Relaxed point defects in TiSi2 (Fddd)

Each is one defect in a periodic cell, named by the atoms that it adds and removes. Nearby atoms may have rearranged, and its site needn't be the most stable one. Unless it was free, the lattice is the bulk crystal's, which may come from another functional.

Sn in place of one Si atom (Si31SnTi16), relaxed in r2SCAN:
48
Lattice="-4.7774 8.2286 0 -4.7774 -8.2286 0 4.7774 0 8.5234" pbc="T T T"
Si -6.524 2.334 1.042
Ti -4.18 -7.264 1.065
Sn -4.18 -4.434 1.065
Ti -6.61 -3.057 1.054
Ti -1.75 -3.057 1.077
Si -4.18 -1.644 1.065
Si -6.57 -0.313 1.061
Si -1.79 -0.313 1.07
Ti -4.18 1.036 1.065
Si -1.837 2.334 1.089
Si -4.18 3.805 1.065
Si -4.18 6.475 1.065
Si -2.988 -6.487 3.189
Si -5.377 -2.382 3.193
Si -0.579 -2.362 3.205
Ti -2.986 -1.026 3.202
Si -5.377 0.314 3.195
Si -0.599 0.306 3.205
Si -3.005 1.735 3.209
Ti -5.372 3.08 3.193
Si -2.985 4.422 3.195
Ti -2.984 7.2 3.193
Si -2.899 -3.746 3.284
Ti -0.635 3.054 3.268
Ti -1.792 -7.203 5.327
Si -1.792 -4.473 5.327
Ti -4.185 -3.082 5.333
Ti 0.602 -3.082 5.322
Si -1.792 -1.735 5.327
Si -4.19 -0.316 5.325
Si 0.607 -0.316 5.329
Ti -1.792 1.036 5.327
Si -4.192 2.376 5.319
Si 0.609 2.376 5.335
Si -1.792 3.814 5.327
Si -1.792 6.491 5.327
Si -0.684 -3.746 7.37
Si -3.004 -2.362 7.449
Si -2.984 0.306 7.449
Si -0.578 1.735 7.445
Ti -2.949 3.054 7.387
Si -0.595 -6.487 7.466
Si 1.794 -2.382 7.461
Ti -0.597 -1.026 7.452
Si 1.794 0.314 7.459
Ti 1.789 3.08 7.461
Si -0.598 4.422 7.46
Ti -0.599 7.2 7.461
